Relaxed structures: K2SeF2Cl4

In K2SeF2Cl4, every Se atom was replaced by S or Te. Each began in the structure of K2SeF2Cl4, and the atoms and the lattice relaxed within its symmetry.

K2SeF2Cl4 (I4/mmm), unstable to distortion according to a learned potential, relaxed in PBEsol (Quantum ESPRESSO):
{"group": "I4/mmm", "cell": {"a": 6.891, "c": 8.93}, "sites": [["Cl", "8h", 0.248, 0.248, 0], ["F", "4e", 0, 0, 0.2139], ["K", "4d", 0, 0.5, 0.25], ["Se", "2a", 0, 0, 0]]}

K2SeF2Cl4 (I4/mmm), unstable to distortion according to a learned potential, relaxed in r2SCAN (VASP):
{"group": "I4/mmm", "cell": {"a": 6.952, "c": 8.873}, "sites": [["Cl", "8h", 0.247, 0.247, 0], ["F", "4e", 0, 0, 0.2149], ["K", "4d", 0, 0.5, 0.25], ["Se", "2a", 0, 0, 0]]}

K2SeF2Cl4 (I4/mmm), unstable to distortion according to a learned potential, relaxed in TPSS (VASP):
{"group": "I4/mmm", "cell": {"a": 7.138, "c": 9.286}, "sites": [["Cl", "8h", 0.2426, 0.2426, 0], ["F", "4e", 0, 0, 0.207], ["K", "4d", 0, 0.5, 0.25], ["Se", "2a", 0, 0, 0]]}

K2SF2Cl4 (I4/mmm), unstable to distortion according to a learned potential, relaxed in PBEsol (Quantum ESPRESSO):
{"group": "I4/mmm", "cell": {"a": 6.794, "c": 8.847}, "sites": [["Cl", "8h", 0.2436, 0.2436, 0], ["F", "4e", 0, 0, 0.2027], ["K", "4d", 0, 0.5, 0.25], ["S", "2a", 0, 0, 0]]}

K2SF2Cl4 (I4/mmm), unstable to distortion according to a learned potential, relaxed in r2SCAN (VASP):
{"group": "I4/mmm", "cell": {"a": 6.86, "c": 8.797}, "sites": [["Cl", "8h", 0.243, 0.243, 0], ["F", "4e", 0, 0, 0.2034], ["K", "4d", 0, 0.5, 0.25], ["S", "2a", 0, 0, 0]]}

K2SF2Cl4 (I4/mmm), unstable to distortion according to a learned potential, relaxed in TPSS (VASP):
{"group": "I4/mmm", "cell": {"a": 7.047, "c": 9.145}, "sites": [["Cl", "8h", 0.2388, 0.2388, 0], ["F", "4e", 0, 0, 0.197], ["K", "4d", 0, 0.5, 0.25], ["S", "2a", 0, 0, 0]]}

K2TeF2Cl4 (I4/mmm), unstable to distortion according to a learned potential, relaxed in PBEsol (Quantum ESPRESSO) (doubtful: two programs disagree under PBEsol):
{"group": "I4/mmm", "cell": {"a": 7.121, "c": 8.995}, "sites": [["Cl", "8h", 0.2454, 0.2454, 0.5], ["F", "4e", 0, 0, 0.2301], ["K", "4d", 0, 0.5, 0.25], ["Te", "2a", 0, 0, 0]]}

K2TeF2Cl4 (I4/mmm), unstable to distortion according to a learned potential, relaxed in r2SCAN (VASP) (doubtful: two programs disagree under PBEsol):
{"group": "I4/mmm", "cell": {"a": 7.187, "c": 8.873}, "sites": [["Cl", "8h", 0.2473, 0.2473, 0.5], ["F", "4e", 0, 0, 0.229], ["K", "4d", 0, 0.5, 0.25], ["Te", "2a", 0, 0, 0]]}

K2TeF2Cl4 (I4/mmm), unstable to distortion according to a learned potential, relaxed in TPSS (VASP):
{"group": "I4/mmm", "cell": {"a": 7.375, "c": 9.365}, "sites": [["Cl", "8h", 0.2477, 0.2477, 0], ["F", "4e", 0, 0, 0.2184], ["K", "4d", 0, 0.5, 0.25], ["Te", "2a", 0, 0, 0]]}

K2SF2Cl4 (I4/mmm), held on the lattice of K2SeF2Cl4, relaxed in HSE06 (VASP):
{"group": "I4/mmm", "cell": {"a": 7.032, "c": 9.135}, "sites": [["Cl", "8h", 0.2351, 0.2351, 0], ["F", "4e", 0, 0, 0.1938], ["K", "4d", 0, 0.5, 0.25], ["S", "2a", 0, 0, 0]]}

K2SF2Cl4 (I4/mmm), held on the lattice of K2SeF2Cl4, relaxed in PBEsol (Quantum ESPRESSO):
{"group": "I4/mmm", "cell": {"a": 6.891, "c": 8.93}, "sites": [["Cl", "8h", 0.2408, 0.2408, 0], ["F", "4e", 0, 0, 0.2006], ["K", "4d", 0, 0.5, 0.25], ["S", "2a", 0, 0, 0]]}

K2SF2Cl4 (I4/mmm), held on the lattice of K2SeF2Cl4, relaxed in r2SCAN (VASP):
{"group": "I4/mmm", "cell": {"a": 6.953, "c": 8.873}, "sites": [["Cl", "8h", 0.2405, 0.2405, 0], ["F", "4e", 0, 0, 0.2014], ["K", "4d", 0, 0.5, 0.25], ["S", "2a", 0, 0, 0]]}

K2SF2Cl4 (I4/mmm), held on the lattice of K2SeF2Cl4, relaxed in TPSS (VASP):
{"group": "I4/mmm", "cell": {"a": 7.138, "c": 9.285}, "sites": [["Cl", "8h", 0.2363, 0.2363, 0], ["F", "4e", 0, 0, 0.1939], ["K", "4d", 0, 0.5, 0.25], ["S", "2a", 0, 0, 0]]}
